Relaxed structures from a DFT study of the CsCl-type RuAl(110) / 4 atomic planes of Mo2N (fcc metal with ordered N in half of its octahedral holes)(001) / CsCl-type RuAl(110) junction

They can include metastable forms and reference structures, such as a clean host or a free molecule. Learned potentials proposed many of the starting structures, and made any amorphous part.

The stack (70 Al, 40 Mo, 20 N and 70 Ru atoms), relaxed in r2SCAN under constraints:
200
Lattice="4.2306 0 0 0 21.0118 0 0 0 41" pbc="T T F"
Ru 2.115 0 6.5
Al 0 1.501 6.5
Ru 2.115 3.002 6.5
Al 0 4.503 6.5
Ru 2.115 6.003 6.5
Al 0 7.504 6.5
Ru 2.115 9.005 6.5
Al 0 10.506 6.5
Ru 2.115 12.007 6.5
Al 0 13.508 6.5
Ru 2.115 15.008 6.5
Al 0 16.509 6.5
Ru 2.115 18.01 6.5
Al 0 19.511 6.5
Ru 0 0 8.602
Al 2.115 1.501 8.602
Ru 0 3.002 8.602
Al 2.115 4.503 8.602
Ru 0 6.003 8.602
Al 2.115 7.504 8.602
Ru 0 9.005 8.602
Al 2.115 10.506 8.602
Ru 0 12.007 8.602
Al 2.115 13.508 8.602
Ru 0 15.008 8.602
Al 2.115 16.509 8.602
Ru 0 18.01 8.602
Al 2.115 19.511 8.602
Ru 2.115 0.007 10.692
Al 0 1.553 10.679
Ru 2.115 3.036 10.708
Al 0 4.509 10.718
Ru 2.115 5.986 10.731
Al 4.23 7.451 10.681
Ru 2.114 8.968 10.67
Al 4.23 10.5 10.663
Ru 2.115 12.035 10.676
Al 4.23 13.553 10.69
Ru 2.115 15.014 10.732
Al 4.23 16.484 10.719
Ru 2.114 17.969 10.691
Al 4.23 19.468 10.671
Al 2.114 10.495 12.649
Ru 4.23 0.006 12.695
Ru 4.23 8.932 12.726
Ru 4.23 12.05 12.731
Al 2.114 19.427 12.698
Al 2.115 1.591 12.75
Al 2.114 7.462 12.839
Al 2.114 13.536 12.844
Ru 4.23 17.963 12.836
Ru 4.23 3.04 12.868
Al 2.114 4.51 12.918
Ru 4.229 5.978 12.894
Ru 4.23 15.011 12.919
Al 2.114 16.491 12.885
Al 4.229 10.486 14.536
Al 4.229 1.43 14.743
Al 4.229 19.557 14.688
Ru 2.114 20.977 14.748
Al 4.23 7.536 14.869
Ru 2.114 9.096 14.891
Ru 2.113 11.882 14.899
Al 4.229 13.397 14.887
Al 4.229 4.489 15.027
Al 4.229 16.537 14.991
Ru 2.113 2.913 15.134
Ru 2.114 18.101 15.076
Ru 2.115 6.06 15.197
Ru 2.114 14.981 15.192
Mo 2.114 0.134 17.019
Mo 2.113 8.19 17.129
Mo 4.229 10.455 17.063
Mo 2.114 4.427 17.25
Mo 2.114 12.527 17.189
Mo 2.115 16.733 17.163
N 2.113 18.925 17.235
N 2.115 2.287 17.279
Mo 4.229 2.258 17.291
Mo 4.229 6.277 17.337
N 2.114 14.635 17.315
Mo 4.229 14.661 17.315
Mo 4.229 18.875 17.256
N 4.228 8.384 17.373
N 2.114 10.411 17.584
Mo 4.229 0.081 18.9
Mo 4.229 16.817 19.014
Mo 4.229 4.256 19.111
Mo 4.229 12.6 19.067
N 2.113 0.002 19.216
N 2.114 16.788 19.262
Mo 2.114 18.907 19.346
Mo 2.113 2.121 19.409
N 2.114 4.217 19.384
Mo 2.114 6.308 19.434
Mo 4.228 8.197 19.375
N 2.112 8.41 19.39
N 2.113 12.581 19.396
Mo 2.113 14.656 19.473
Mo 2.114 10.489 19.575
N 4.229 16.814 21.121
N 4.229 20.996 21.057
Mo 4.229 2.076 21.157
N 4.228 4.152 21.244
N 4.229 12.623 21.207
Mo 4.229 14.697 21.177
Mo 4.23 18.915 21.257
Mo 2.114 20.974 21.331
Mo 4.23 6.209 21.421
N 4.229 8.382 21.448
Mo 4.228 10.568 21.421
Mo 2.114 16.817 21.374
Mo 2.113 4.173 21.546
Mo 2.113 8.367 21.488
Mo 2.114 12.614 21.54
N 4.229 2.023 23.2
N 4.23 14.741 23.227
Mo 4.228 16.87 23.219
Mo 4.228 20.918 23.18
Mo 2.113 1.884 23.338
Mo 2.113 18.897 23.291
Mo 4.228 4.191 23.369
Mo 2.114 6.335 23.428
Mo 4.228 8.385 23.444
Mo 2.113 10.417 23.427
Mo 4.229 12.545 23.352
Mo 2.114 14.891 23.359
N 4.229 18.893 23.359
N 4.229 6.301 23.496
N 4.228 10.462 23.495
Ru 2.113 8.37 25.434
Ru 2.114 17.231 25.393
Ru 2.114 20.508 25.393
Al 4.229 18.871 25.596
Ru 2.114 2.542 25.663
Ru 2.114 5.254 25.686
Ru 2.114 11.474 25.688
Ru 2.114 14.199 25.673
Al 4.23 0.943 25.758
Al 4.229 6.798 25.75
Al 4.229 9.928 25.765
Al 4.229 15.777 25.768
Al 4.229 3.867 26.009
Al 4.229 12.859 26.003
Al 2.114 18.866 27.625
Al 2.114 0.832 27.742
Al 2.114 6.889 27.75
Al 2.114 15.889 27.746
Ru 4.229 17.386 27.709
Ru 4.229 20.346 27.705
Ru 4.229 8.358 27.772
Al 2.114 9.829 27.753
Ru 4.23 2.315 27.865
Al 2.114 3.869 27.936
Ru 4.229 5.407 27.869
Ru 4.23 11.315 27.87
Al 2.114 12.848 27.937
Ru 4.229 14.4 27.869
Al 4.23 0.804 29.911
Ru 2.114 2.318 29.918
Al 4.23 3.851 29.937
Ru 2.115 5.38 29.928
Al 4.23 6.88 29.93
Ru 2.114 8.354 29.888
Al 4.229 9.829 29.928
Ru 2.114 11.329 29.928
Al 4.23 12.858 29.939
Ru 2.115 14.391 29.92
Al 4.23 15.906 29.912
Ru 2.115 17.383 29.852
Al 4.23 18.862 29.874
Ru 2.114 20.34 29.85
Al 2.115 0.847 31.999
Ru 4.23 2.348 31.999
Al 2.115 3.848 31.999
Ru 4.23 5.349 31.999
Al 2.115 6.85 31.999
Ru 4.23 8.351 31.999
Al 2.115 9.852 31.999
Ru 4.23 11.353 31.999
Al 2.115 12.854 31.999
Ru 4.23 14.354 31.999
Al 2.115 15.855 31.999
Ru 4.23 17.356 31.999
Al 2.115 18.857 31.999
Ru 4.23 20.358 31.999
Al 4.23 0.847 34.101
Ru 2.115 2.348 34.101
Al 4.23 3.848 34.101
Ru 2.115 5.349 34.101
Al 4.23 6.85 34.101
Ru 2.115 8.351 34.101
Al 4.23 9.852 34.101
Ru 2.115 11.353 34.101
Al 4.23 12.854 34.101
Ru 2.115 14.354 34.101
Al 4.23 15.855 34.101
Ru 2.115 17.356 34.101
Al 4.23 18.857 34.101
Ru 2.115 20.358 34.101

The stack (70 Al, 40 Mo, 20 N and 70 Ru atoms), relaxed in r2SCAN under constraints:
200
Lattice="4.2306 0 0 0 21.0118 0 0 0 41" pbc="T T F"
Ru 2.115 0 6.5
Al 0 1.501 6.5
Ru 2.115 3.002 6.5
Al 0 4.503 6.5
Ru 2.115 6.003 6.5
Al 0 7.504 6.5
Ru 2.115 9.005 6.5
Al 0 10.506 6.5
Ru 2.115 12.007 6.5
Al 0 13.508 6.5
Ru 2.115 15.008 6.5
Al 0 16.509 6.5
Ru 2.115 18.01 6.5
Al 0 19.511 6.5
Ru 0 0 8.602
Al 2.115 1.501 8.602
Ru 0 3.002 8.602
Al 2.115 4.503 8.602
Ru 0 6.003 8.602
Al 2.115 7.504 8.602
Ru 0 9.005 8.602
Al 2.115 10.506 8.602
Ru 0 12.007 8.602
Al 2.115 13.508 8.602
Ru 0 15.008 8.602
Al 2.115 16.509 8.602
Ru 0 18.01 8.602
Al 2.115 19.511 8.602
Al 0 1.452 10.695
Ru 2.115 2.965 10.675
Al 0 4.497 10.666
Ru 2.116 6.034 10.675
Al 0 7.556 10.687
Ru 2.116 9.021 10.727
Al 0 10.495 10.725
Ru 2.115 11.976 10.704
Al 0 13.462 10.676
Ru 2.115 15.003 10.679
Al 0 16.546 10.671
Ru 2.115 18.047 10.692
Al 0 19.534 10.719
Ru 2.115 21.003 10.734
Al 2.116 4.492 12.643
Ru 0 2.944 12.747
Ru 0 6.054 12.725
Al 2.115 13.442 12.74
Ru 4.23 14.999 12.697
Al 2.115 16.57 12.699
Al 2.116 7.551 12.825
Ru 0 18.047 12.828
Al 2.115 1.462 12.852
Ru 0.001 9.021 12.91
Al 2.116 10.504 12.887
Ru 0 11.98 12.863
Al 2.115 19.517 12.888
Ru 4.23 21 12.921
Al 0 4.509 14.57
Al 0 13.586 14.749
Al 4.23 16.458 14.686
Ru 2.115 15.033 14.78
Al 4.229 1.583 14.918
Ru 2.114 3.111 14.888
Ru 2.116 5.902 14.857
Al 0 7.414 14.871
Al 0.002 10.535 14.996
Al 4.23 19.458 14.985
Ru 2.117 12.101 15.111
Ru 2.115 17.9 15.057
Ru 2.115 8.984 15.175
Ru 2.114 21.009 15.196
Mo 2.113 2.301 17.134
Mo 4.22 4.356 17.14
Mo 2.128 6.504 17.134
Mo 2.12 14.882 17.084
Mo 2.126 10.66 17.186
N 2.116 12.775 17.242
Mo 2.117 19.18 17.192
N 2.111 0.239 17.31
Mo 4.229 0.217 17.307
Mo 0.005 8.609 17.31
N 2.119 8.584 17.299
Mo 0.002 12.722 17.283
N 2.115 17.04 17.259
Mo 0 17.089 17.271
N 2.109 4.412 17.511
Mo 0.014 6.527 19.016
Mo 0.003 14.897 18.98
Mo 4.229 2.28 19.065
Mo 0.005 10.726 19.111
Mo 4.23 19.094 19.102
N 2.114 2.324 19.282
N 2.12 10.694 19.3
N 2.115 19.124 19.317
N 2.13 6.489 19.368
Mo 2.114 12.837 19.381
N 2.117 14.907 19.357
Mo 2.114 16.982 19.355
Mo 2.105 0.223 19.463
Mo 2.112 4.41 19.501
Mo 2.105 8.574 19.459
Mo 0 0.185 21.101
N 0.015 6.546 21.097
Mo 0.006 8.599 21.107
Mo 0.006 12.85 21.097
Mo 0.001 16.967 21.068
N 4.212 2.317 21.207
N 0.006 10.728 21.229
N 0.001 14.912 21.15
N 0 19.098 21.237
Mo 2.094 2.292 21.413
Mo 4.155 4.405 21.44
Mo 2.117 10.725 21.419
Mo 2.063 6.459 21.499
Mo 2.115 14.893 21.519
Mo 2.114 19.098 21.451
N 2.975 5.306 22.83
N 0.003 16.995 23.106
N 0.004 0.161 23.242
N 0.019 12.812 23.222
Mo 2.13 12.771 23.231
Mo 2.117 17.063 23.235
Mo 2.118 0.115 23.274
N 0.017 8.641 23.271
Mo 2.14 8.729 23.283
Mo 4.192 2.19 23.395
Mo 4.207 10.719 23.351
Mo 4.229 19.101 23.401
Mo 0.015 6.648 23.502
Mo 4.219 14.906 23.479
Mo 2.135 3.782 23.59
Ru 0.016 0.031 25.371
Ru 0.041 9.049 25.402
Ru 0.028 12.154 25.428
Al 2.147 10.593 25.548
Ru 0.035 3.133 25.633
Ru 0.023 17.96 25.576
Al 2.134 19.496 25.582
Al 2.137 1.597 25.67
Ru 0.07 5.974 25.707
Al 2.168 7.494 25.717
Al 2.147 13.638 25.776
Ru 0.033 15.105 25.763
Al 2.144 16.522 25.861
Al 2.165 4.566 26.009
Ru 2.144 0.028 27.658
Al 0.03 1.508 27.712
Ru 2.154 9.085 27.665
Al 0.036 10.567 27.671
Ru 2.15 12.036 27.685
Ru 2.145 18.093 27.748
Al 0.028 19.564 27.682
Ru 2.15 2.992 27.836
Ru 2.165 6.107 27.849
Al 0.043 7.619 27.754
Al 0.034 13.498 27.816
Ru 2.15 15.043 27.842
Al 0.039 4.515 27.913
Al 0.032 16.601 27.891
Ru 0.032 0.038 29.835
Ru 0.037 9.076 29.843
Al 2.151 10.553 29.841
Al 2.15 1.496 29.876
Ru 0.037 3.013 29.901
Al 2.153 4.546 29.905
Ru 0.038 6.077 29.888
Al 2.153 7.608 29.883
Ru 0.035 12.03 29.858
Al 2.15 13.516 29.881
Ru 0.035 15.045 29.894
Al 2.149 16.582 29.891
Ru 0.033 18.092 29.881
Al 2.148 19.578 29.855
Ru 2.151 0.048 31.966
Al 0.035 1.549 31.966
Ru 2.151 3.049 31.966
Al 0.035 4.55 31.966
Ru 2.151 6.051 31.966
Al 0.035 7.552 31.966
Ru 2.151 9.053 31.966
Al 0.035 10.554 31.966
Ru 2.151 12.055 31.966
Al 0.035 13.555 31.966
Ru 2.151 15.056 31.966
Al 0.035 16.557 31.966
Ru 2.151 18.058 31.966
Al 0.035 19.559 31.966
Ru 0.035 0.048 34.068
Al 2.151 1.549 34.068
Ru 0.035 3.049 34.068
Al 2.151 4.55 34.068
Ru 0.035 6.051 34.068
Al 2.151 7.552 34.068
Ru 0.035 9.053 34.068
Al 2.151 10.554 34.068
Ru 0.035 12.055 34.068
Al 2.151 13.555 34.068
Ru 0.035 15.056 34.068
Al 2.151 16.557 34.068
Ru 0.035 18.058 34.068
Al 2.151 19.559 34.068

One of the parted halves (35 Al, 40 Mo, 20 N and 35 Ru atoms), relaxed in r2SCAN with the first 28 atoms held:
130
Lattice="4.2306 0 0 0 21.0118 0 0 0 41" pbc="T T F"
Ru 2.115 0 6.5
Al 0 1.501 6.5
Ru 2.115 3.002 6.5
Al 0 4.503 6.5
Ru 2.115 6.003 6.5
Al 0 7.504 6.5
Ru 2.115 9.005 6.5
Al 0 10.506 6.5
Ru 2.115 12.007 6.5
Al 0 13.508 6.5
Ru 2.115 15.008 6.5
Al 0 16.509 6.5
Ru 2.115 18.01 6.5
Al 0 19.511 6.5
Ru 0 0 8.602
Al 2.115 1.501 8.602
Ru 0 3.002 8.602
Al 2.115 4.503 8.602
Ru 0 6.003 8.602
Al 2.115 7.504 8.602
Ru 0 9.005 8.602
Al 2.115 10.506 8.602
Ru 0 12.007 8.602
Al 2.115 13.508 8.602
Ru 0 15.008 8.602
Al 2.115 16.509 8.602
Ru 0 18.01 8.602
Al 2.115 19.511 8.602
Ru 2.115 0.037 10.691
Al 4.23 1.52 10.718
Ru 2.115 2.991 10.733
Al 4.23 4.461 10.7
Ru 2.115 5.969 10.679
Al 4.23 7.5 10.674
Ru 2.115 9.034 10.678
Al 4.23 10.548 10.696
Ru 2.115 12.02 10.729
Al 4.23 13.492 10.721
Ru 2.115 14.973 10.696
Al 4.23 16.465 10.675
Ru 2.115 18.006 10.679
Al 4.23 19.55 10.672
Al 2.115 7.497 12.648
Al 2.114 16.431 12.715
Ru 4.23 18.004 12.699
Al 2.114 19.583 12.694
Ru 4.229 0.034 12.836
Al 2.114 4.455 12.841
Ru 4.23 5.956 12.764
Ru 4.23 9.046 12.752
Al 2.114 10.556 12.824
Al 2.114 1.505 12.889
Ru 4.229 2.985 12.913
Ru 4.229 12.024 12.908
Al 2.114 13.503 12.89
Ru 4.23 14.975 12.852
Al 4.229 7.506 14.641
Al 4.229 16.574 14.735
Ru 2.114 18.021 14.743
Al 4.229 19.454 14.709
Al 4.228 4.563 14.896
Ru 2.114 6.092 14.875
Ru 2.114 8.916 14.854
Al 4.228 10.437 14.872
Al 4.227 1.451 14.987
Al 4.228 13.542 14.993
Ru 2.113 15.101 15.097
Ru 2.112 20.907 15.064
Ru 2.113 2.994 15.196
Ru 2.112 11.997 15.186
Mo 2.108 17.947 17.014
Mo 2.11 5.355 17.12
Mo 2.108 9.551 17.11
Mo 2.109 1.21 17.182
Mo 2.109 13.706 17.189
N 2.11 3.286 17.334
Mo 4.225 3.26 17.319
Mo 4.223 7.443 17.328
N 2.11 11.624 17.327
Mo 4.226 11.65 17.322
N 2.11 15.839 17.281
Mo 4.225 15.812 17.313
N 2.11 20.076 17.295
Mo 4.225 20.107 17.315
N 2.108 7.456 17.507
Mo 4.224 17.95 18.932
Mo 4.225 1.142 19.035
Mo 4.224 5.326 19.03
Mo 4.224 9.582 19.021
Mo 4.224 13.76 19.041
N 2.109 1.165 19.313
N 2.109 5.352 19.33
N 2.108 9.554 19.335
N 2.109 13.742 19.316
N 2.109 17.958 19.276
Mo 2.109 15.863 19.384
Mo 2.109 20.054 19.376
Mo 2.109 3.268 19.481
Mo 2.108 7.456 19.487
Mo 2.109 11.636 19.472
N 4.224 17.958 21.132
N 4.224 1.14 21.181
N 4.224 5.351 21.211
N 4.223 9.557 21.209
N 4.223 13.764 21.184
Mo 4.224 3.245 21.348
Mo 4.224 11.661 21.347
Mo 4.224 15.867 21.302
Mo 4.224 20.05 21.302
Mo 4.224 7.455 21.376
Mo 2.108 17.959 21.418
Mo 2.109 1.152 21.455
Mo 2.108 5.348 21.481
Mo 2.108 9.559 21.483
Mo 2.108 13.753 21.458
Mo 2.108 15.868 23.125
Mo 2.108 20.05 23.124
Mo 4.224 1.154 23.206
Mo 2.109 3.242 23.157
Mo 4.225 5.351 23.234
Mo 2.108 7.452 23.171
Mo 4.223 9.553 23.234
Mo 2.108 11.663 23.161
Mo 4.223 13.753 23.207
Mo 4.224 17.959 23.166
N 4.224 3.248 23.536
N 4.223 11.657 23.535
N 4.224 15.858 23.486
N 4.223 20.06 23.486
N 4.223 7.452 23.557

One of the parted halves (35 Al and 35 Ru atoms), relaxed in r2SCAN with the first 28 atoms held:
70
Lattice="4.2306 0 0 0 21.0118 0 0 0 41" pbc="T T F"
Ru 2.114 0.554 31.933
Al 4.229 2.055 31.933
Ru 2.114 3.556 31.933
Al 4.229 5.057 31.933
Ru 2.114 6.558 31.933
Al 4.229 8.059 31.933
Ru 2.114 9.56 31.933
Al 4.229 11.06 31.933
Ru 2.114 12.561 31.933
Al 4.229 14.062 31.933
Ru 2.114 15.563 31.933
Al 4.229 17.064 31.933
Ru 2.114 18.565 31.933
Al 4.229 20.065 31.933
Ru 4.229 0.554 34.035
Al 2.114 2.055 34.035
Ru 4.229 3.556 34.035
Al 2.114 5.057 34.035
Ru 4.229 6.558 34.035
Al 2.114 8.059 34.035
Ru 4.229 9.56 34.035
Al 2.114 11.06 34.035
Ru 4.229 12.561 34.035
Al 2.114 14.062 34.035
Ru 4.229 15.563 34.035
Al 2.114 17.064 34.035
Ru 4.229 18.565 34.035
Al 2.114 20.065 34.035
Ru 4.224 0.555 25.655
Al 2.109 2.056 25.682
Ru 4.224 3.557 25.655
Al 2.109 5.058 25.681
Ru 4.224 6.558 25.655
Al 2.109 8.059 25.682
Ru 4.225 9.559 25.655
Al 2.109 11.06 25.682
Ru 4.225 12.56 25.655
Al 2.109 14.061 25.682
Ru 4.224 15.562 25.656
Al 2.109 17.064 25.682
Ru 4.225 18.565 25.655
Al 2.109 20.066 25.682
Al 4.225 2.055 27.737
Al 4.226 5.057 27.737
Al 4.225 8.059 27.737
Al 4.225 11.06 27.737
Al 4.225 14.061 27.737
Al 4.225 17.064 27.737
Al 4.226 20.066 27.736
Ru 2.11 0.555 27.762
Ru 2.11 3.557 27.761
Ru 2.11 6.558 27.761
Ru 2.11 9.559 27.761
Ru 2.11 12.561 27.761
Ru 2.11 15.563 27.762
Ru 2.11 18.565 27.762
Ru 4.227 0.555 29.839
Al 2.113 2.056 29.848
Ru 4.228 3.556 29.839
Al 2.112 5.057 29.848
Ru 4.227 6.558 29.839
Al 2.112 8.059 29.847
Ru 4.227 9.559 29.839
Al 2.112 11.06 29.847
Ru 4.227 12.561 29.839
Al 2.112 14.062 29.848
Ru 4.227 15.563 29.839
Al 2.112 17.064 29.848
Ru 4.227 18.565 29.839
Al 2.112 20.066 29.848

One of the parted halves (35 Al and 35 Ru atoms, net moment 6.8 μB), relaxed in r2SCAN with the first 28 atoms held:
70
Lattice="4.2306 0 0 0 21.0118 0 0 0 41" pbc="T T F"
Ru 2.114 0.554 31.933
Al 4.229 2.055 31.933
Ru 2.114 3.556 31.933
Al 4.229 5.057 31.933
Ru 2.114 6.558 31.933
Al 4.229 8.059 31.933
Ru 2.114 9.56 31.933
Al 4.229 11.06 31.933
Ru 2.114 12.561 31.933
Al 4.229 14.062 31.933
Ru 2.114 15.563 31.933
Al 4.229 17.064 31.933
Ru 2.114 18.565 31.933
Al 4.229 20.065 31.933
Ru 4.229 0.554 34.035
Al 2.114 2.055 34.035
Ru 4.229 3.556 34.035
Al 2.114 5.057 34.035
Ru 4.229 6.558 34.035
Al 2.114 8.059 34.035
Ru 4.229 9.56 34.035
Al 2.114 11.06 34.035
Ru 4.229 12.561 34.035
Al 2.114 14.062 34.035
Ru 4.229 15.563 34.035
Al 2.114 17.064 34.035
Ru 4.229 18.565 34.035
Al 2.114 20.065 34.035
Ru 4.225 0.556 25.652
Al 2.109 2.056 25.677
Ru 4.224 3.558 25.652
Al 2.108 5.058 25.676
Ru 4.222 6.559 25.651
Al 2.107 8.059 25.675
Ru 4.222 9.56 25.651
Al 2.107 11.06 25.675
Ru 4.223 12.56 25.651
Al 2.108 14.062 25.676
Ru 4.224 15.562 25.651
Al 2.109 17.064 25.677
Ru 4.225 18.565 25.652
Al 2.11 20.066 25.677
Al 4.226 2.056 27.741
Al 4.225 5.058 27.741
Al 4.223 8.059 27.741
Al 4.224 11.06 27.741
Al 4.225 14.062 27.741
Al 4.226 17.063 27.74
Al 4.226 20.066 27.741
Ru 2.111 0.555 27.756
Ru 2.11 3.557 27.755
Ru 2.109 6.559 27.754
Ru 2.108 9.56 27.754
Ru 2.109 12.561 27.754
Ru 2.11 15.562 27.756
Ru 2.111 18.565 27.756
Ru 4.227 0.555 29.839
Al 2.112 2.056 29.845
Ru 4.227 3.556 29.839
Al 2.111 5.058 29.844
Ru 4.227 6.558 29.839
Al 2.111 8.059 29.844
Ru 4.226 9.56 29.839
Al 2.111 11.06 29.844
Ru 4.227 12.561 29.839
Al 2.111 14.061 29.845
Ru 4.227 15.563 29.839
Al 2.112 17.064 29.845
Ru 4.227 18.565 29.839
Al 2.112 20.066 29.845
